Relaxed point defects in SrGaCuZnS4 (P31)

Each is one defect in a periodic cell, named by the atoms that it adds and removes. Nearby atoms may have rearranged, and its site needn't be the most stable one. Unless it was free, the lattice is the bulk crystal's, which may come from another functional.

P in place of one S atom (Cu9Ga9PS35Sr9Zn9, charge +1), relaxed in r2SCAN:
72
Lattice="9.314 5.3774 0 0 10.7548 0 0 0 15.2638" pbc="T T T"
Sr 4.853 8.131 0.115
S 4.758 2.852 0.79
S 1.707 8.209 0.753
S 7.881 8.245 0.793
Cu 2.518 10.267 1.226
Cu 5.538 4.93 1.348
Cu 8.621 10.333 1.353
S 1.478 1.198 2.402
S 1.349 4.808 2.505
S 7.6 4.787 2.474
Ga 8.508 6.866 2.481
S 4.514 10.147 2.474
Ga 5.371 12.268 2.523
S 4.504 6.515 2.632
Ga 2.264 6.889 2.556
S 7.614 11.956 2.576
Zn 2.3 3.061 3.694
Zn 5.432 8.416 3.726
Zn 8.497 13.824 3.727
S 4.489 2.627 4.29
S 7.639 7.989 4.269
S 1.393 8.07 4.275
Sr 5.934 5.327 5.1
Sr 2.838 10.724 5.082
Sr 8.99 10.711 5.089
S 1.362 2.674 5.839
S 4.475 8.101 5.857
S 7.573 13.46 5.869
Cu 2.288 7.69 6.413
Cu 8.491 7.673 6.419
Cu 5.384 13.06 6.425
Ga 2.222 3.875 7.585
S 4.477 4.162 7.575
S 1.364 5.98 7.624
S 7.573 5.979 7.649
Ga 5.334 9.239 7.635
S 1.385 9.521 7.588
S 7.599 9.53 7.568
Ga 8.429 14.632 7.626
S 4.481 11.362 7.663
Zn 2.39 11.228 8.73
Zn 5.465 5.866 8.786
Zn 8.623 11.187 8.809
S 1.665 2.556 9.373
S 4.791 7.96 9.402
S 7.871 13.29 9.368
Sr 1.771 7.819 10.177
Sr 7.89 7.811 10.16
Sr 4.813 13.21 10.163
S 6.278 5.187 10.944
S 0.069 5.194 10.967
S 3.08 10.628 11.014
Cu 1.52 3.504 11.497
Cu 7.686 14.218 11.488
Cu 4.316 9.385 12.425
S 6.513 12.548 12.64
S 0.303 1.861 12.708
S 3.44 3.569 12.737
Ga 4.839 5.357 12.681
S 3.438 7.162 12.658
S 0.273 8.935 12.72
S 6.535 8.938 12.737
Ga 7.908 10.757 12.694
Ga 1.595 10.77 12.784
Zn 1.49 7.242 13.858
Zn 7.69 7.256 13.934
Zn 4.57 12.585 13.944
P 3.387 10.622 14.242
S 6.254 5.534 14.465
S 9.312 10.976 14.475
Sr 1.661 3.124 15.207
Sr 7.846 13.697 15.238

P in place of one S atom (Cu9Ga9PS35Sr9Zn9, charge +3), loosely relaxed in r2SCAN:
72
Lattice="9.314 5.3774 0 0 10.7548 0 0 0 15.2638" pbc="T T T"
S 1.579 8.206 0.74
S 4.915 13.539 0.757
Cu 2.283 10.321 1.213
Cu 8.979 10.282 1.179
Cu 5.519 4.871 1.432
P 7.201 9.26 1.955
S 1.424 1.272 2.455
S 1.503 4.803 2.487
S 4.511 6.597 2.528
Ga 2.266 6.94 2.479
Ga 8.558 6.991 2.51
S 7.483 11.447 2.51
Ga 5.229 12.139 2.5
S 7.578 4.909 2.557
S 4.117 10.178 2.607
Zn 2.373 3.078 3.708
Zn 5.051 8.461 3.821
S 7.455 8.434 3.976
Zn 8.665 14.241 3.959
S 1.43 8.054 4.285
S 4.54 13.362 4.286
Sr 5.726 5.275 5.128
Sr 2.742 10.807 5.211
Sr 9.165 10.85 5.156
S 1.381 2.779 5.825
S 7.579 13.462 5.828
S 4.47 7.966 5.957
Cu 2.274 7.694 6.446
Cu 5.391 13.057 6.449
Cu 8.716 7.723 6.762
S 7.558 5.99 7.524
S 7.612 9.598 7.499
Ga 2.277 3.884 7.649
Ga 5.361 9.24 7.629
S 1.377 9.522 7.582
S 4.486 11.328 7.633
Ga 8.44 14.644 7.608
S 4.543 4.116 7.695
S 1.429 5.985 7.693
Zn 2.425 11.156 8.826
Zn 8.649 11.221 8.806
Zn 5.6 5.826 8.872
S 1.65 2.501 9.333
S 4.854 7.928 9.405
S 7.871 13.32 9.354
Sr 7.982 7.922 10.063
Sr 1.774 7.794 10.166
Sr 4.89 13.06 10.158
S 0.118 5.154 10.927
S 3.225 10.54 10.95
S 6.479 5.336 11.098
Cu 1.565 3.417 11.458
Cu 4.673 8.854 11.519
Cu 7.759 14.243 11.484
S 3.54 3.503 12.642
S 3.468 7.139 12.643
Ga 7.974 10.664 12.647
S 0.406 1.789 12.717
Ga 4.843 5.339 12.732
S 0.375 8.91 12.71
Ga 1.756 10.709 12.663
S 6.652 12.515 12.65
S 6.555 8.907 12.784
Zn 7.534 6.808 13.133
Zn 4.698 12.535 13.825
Zn 1.528 7.196 13.862
S 0.165 5.39 14.361
S 3.182 10.919 14.439
S 6.234 5.613 14.559
Sr 1.911 2.955 15.148
Sr 4.692 8.362 15.217
Sr 7.906 13.781 15.169

P in place of one S atom (Cu9Ga9PS35Sr9Zn9, charge +2, atomic moments summing to 0.7 μB), relaxed in r2SCAN:
72
Lattice="9.314 5.3774 0 0 10.7548 0 0 0 15.2638" pbc="T T T"
S 4.811 2.844 0.767
S 1.651 8.214 0.766
Cu 2.447 10.293 1.277
Cu 8.687 10.486 1.291
Cu 5.495 4.909 1.424
P 7.566 8.583 1.583
Ga 8.626 6.708 2.335
S 1.501 1.179 2.528
S 1.388 4.796 2.464
Ga 2.253 6.908 2.521
S 4.43 10.198 2.491
Ga 5.36 12.273 2.535
S 7.54 4.795 2.579
S 4.488 6.561 2.593
S 7.621 12.03 2.59
Zn 2.299 3.096 3.71
S 7.561 8.413 3.768
Zn 5.235 8.471 3.76
Zn 8.525 13.858 3.792
S 4.478 2.647 4.303
S 1.412 8.048 4.29
Sr 5.805 5.273 5.131
Sr 2.792 10.744 5.116
Sr 9.086 10.817 5.116
S 1.363 2.752 5.845
S 4.514 8.016 5.899
S 7.563 13.456 5.89
Cu 2.301 7.683 6.417
Cu 5.377 13.056 6.444
Cu 8.713 7.736 6.814
S 7.6 9.608 7.512
Ga 2.262 3.89 7.635
S 7.57 5.995 7.584
Ga 5.345 9.255 7.62
S 1.389 9.519 7.569
S 4.466 11.34 7.636
Ga 8.448 14.642 7.613
S 4.529 4.128 7.697
S 1.413 5.991 7.674
Zn 2.405 11.17 8.807
Zn 8.64 11.242 8.802
Zn 5.58 5.829 8.879
S 1.639 2.518 9.343
S 4.829 7.938 9.393
S 7.881 13.337 9.389
Sr 7.964 7.935 10.077
Sr 1.746 7.814 10.166
Sr 4.869 13.077 10.168
S 0.1 5.18 10.947
S 3.192 10.553 10.953
S 6.444 5.338 11.101
Cu 1.537 3.444 11.469
Cu 4.646 8.866 11.525
Cu 7.745 14.261 11.518
S 3.442 7.149 12.643
S 0.39 1.81 12.732
S 3.497 3.525 12.67
Ga 4.818 5.347 12.741
S 0.359 8.934 12.745
Ga 1.748 10.728 12.694
Ga 7.962 10.712 12.678
S 6.613 12.542 12.668
S 6.548 8.931 12.772
Zn 7.521 6.839 13.16
Zn 1.51 7.221 13.898
Zn 4.666 12.584 13.875
S 0.086 5.448 14.446
S 3.183 10.928 14.445
S 6.223 5.615 14.55
Sr 1.82 2.965 15.227
Sr 4.723 8.341 15.229
Sr 7.88 13.77 15.249

P in place of one S atom (Cu9Ga9PS35Sr9Zn9, charge -1), relaxed in r2SCAN:
72
Lattice="9.314 5.3774 0 0 10.7548 0 0 0 15.2638" pbc="T T T"
Sr 4.81 8.233 0.14
S 4.807 2.855 0.763
S 1.674 8.195 0.799
S 7.898 8.209 0.793
Cu 2.511 10.349 1.177
Cu 5.534 4.946 1.336
Cu 8.641 10.311 1.311
S 1.428 1.15 2.546
S 1.353 4.758 2.489
S 7.576 4.787 2.497
Ga 2.233 6.854 2.533
Ga 8.495 6.868 2.53
Ga 5.359 12.261 2.506
S 4.49 6.523 2.629
S 4.46 10.16 2.555
S 7.613 11.936 2.554
Zn 2.28 3.04 3.708
Zn 8.49 13.809 3.711
Zn 5.396 8.436 3.755
S 4.484 2.658 4.265
S 1.371 8.016 4.282
S 7.605 8.017 4.281
Sr 5.912 5.319 5.09
Sr 2.797 10.705 5.077
Sr 9.009 10.71 5.078
S 1.36 2.693 5.861
S 4.468 8.046 5.877
S 7.559 13.441 5.855
Cu 2.275 7.689 6.409
Cu 8.482 7.687 6.423
Cu 5.368 13.051 6.398
Ga 2.219 3.887 7.604
S 4.482 4.142 7.588
S 1.375 5.989 7.638
S 7.568 5.969 7.623
Ga 5.32 9.229 7.632
S 1.368 9.531 7.556
S 7.589 9.547 7.565
S 4.46 11.346 7.614
Ga 8.428 14.62 7.602
Zn 5.479 5.853 8.787
Zn 2.391 11.212 8.773
Zn 8.641 11.193 8.821
S 1.643 2.56 9.349
S 7.858 13.295 9.349
S 4.816 7.942 9.399
Sr 7.895 7.813 10.155
Sr 1.814 7.862 10.209
Sr 4.813 13.166 10.174
S 6.292 5.192 10.939
S 3.109 10.575 10.905
S 0.105 5.224 10.961
Cu 1.519 3.49 11.492
Cu 7.731 14.235 11.473
S 0.29 1.827 12.632
S 6.573 12.567 12.637
S 3.457 3.602 12.698
Ga 4.837 5.407 12.673
S 3.457 7.222 12.706
S 0.318 8.945 12.719
S 6.536 8.955 12.675
Cu 4.28 9.486 12.695
Ga 7.937 10.738 12.69
Ga 1.702 10.768 12.726
Zn 4.593 12.577 13.847
Zn 1.503 7.239 13.9
Zn 7.683 7.293 13.887
P 3.28 10.796 14.368
S 0.05 5.537 14.454
S 6.258 5.563 14.457
Sr 1.712 2.875 15.197
Sr 7.877 13.709 15.219

P in place of one S atom (Cu9Ga9PS35Sr9Zn9, atomic moments summing to 0.8 μB), relaxed in r2SCAN:
72
Lattice="9.314 5.3774 0 0 10.7548 0 0 0 15.2638" pbc="T T T"
Sr 4.864 8.199 0.167
S 4.796 2.835 0.766
S 1.7 8.218 0.774
S 7.909 8.213 0.784
Cu 2.502 10.334 1.179
Cu 5.529 4.929 1.338
Cu 8.634 10.311 1.32
S 1.431 1.163 2.522
S 1.361 4.78 2.473
S 7.578 4.781 2.486
Ga 2.251 6.874 2.543
Ga 8.49 6.866 2.524
S 4.467 10.147 2.544
Ga 5.362 12.25 2.523
S 4.497 6.516 2.629
S 7.612 11.938 2.552
Zn 2.282 3.057 3.709
Zn 8.485 13.811 3.722
Zn 5.401 8.427 3.769
S 4.483 2.656 4.264
S 1.373 8.034 4.274
S 7.61 8.01 4.277
Sr 5.917 5.317 5.103
Sr 2.803 10.714 5.093
Sr 9.008 10.711 5.084
S 1.357 2.694 5.852
S 4.465 8.049 5.877
S 7.56 13.441 5.857
Cu 2.272 7.689 6.403
Cu 8.481 7.684 6.424
Cu 5.369 13.047 6.399
Ga 2.218 3.886 7.596
S 4.48 4.141 7.577
S 1.375 5.988 7.633
S 7.568 5.97 7.631
Ga 5.321 9.229 7.631
S 1.367 9.528 7.555
S 7.589 9.545 7.562
S 4.46 11.345 7.62
Ga 8.426 14.623 7.605
Zn 5.468 5.857 8.768
Zn 2.385 11.212 8.762
Zn 8.64 11.191 8.812
S 1.646 2.559 9.347
S 4.819 7.943 9.402
S 7.865 13.292 9.353
Sr 7.89 7.817 10.138
Sr 4.807 13.171 10.144
Sr 1.818 7.848 10.173
S 6.274 5.178 10.936
S 3.101 10.566 10.914
S 0.109 5.22 10.963
Cu 1.522 3.49 11.49
Cu 7.72 14.239 11.481
S 0.287 1.836 12.634
S 6.569 12.557 12.634
S 3.445 3.582 12.719
Ga 4.846 5.393 12.68
S 3.468 7.22 12.705
S 0.305 8.941 12.721
S 6.531 8.959 12.698
Cu 4.263 9.477 12.735
Ga 7.948 10.736 12.689
Ga 1.671 10.776 12.698
Zn 1.506 7.244 13.882
Zn 7.683 7.283 13.889
Zn 4.629 12.601 13.877
P 3.253 10.774 14.366
S 0.048 5.561 14.465
S 6.259 5.55 14.464
Sr 1.679 2.952 15.202
Sr 7.88 13.707 15.231
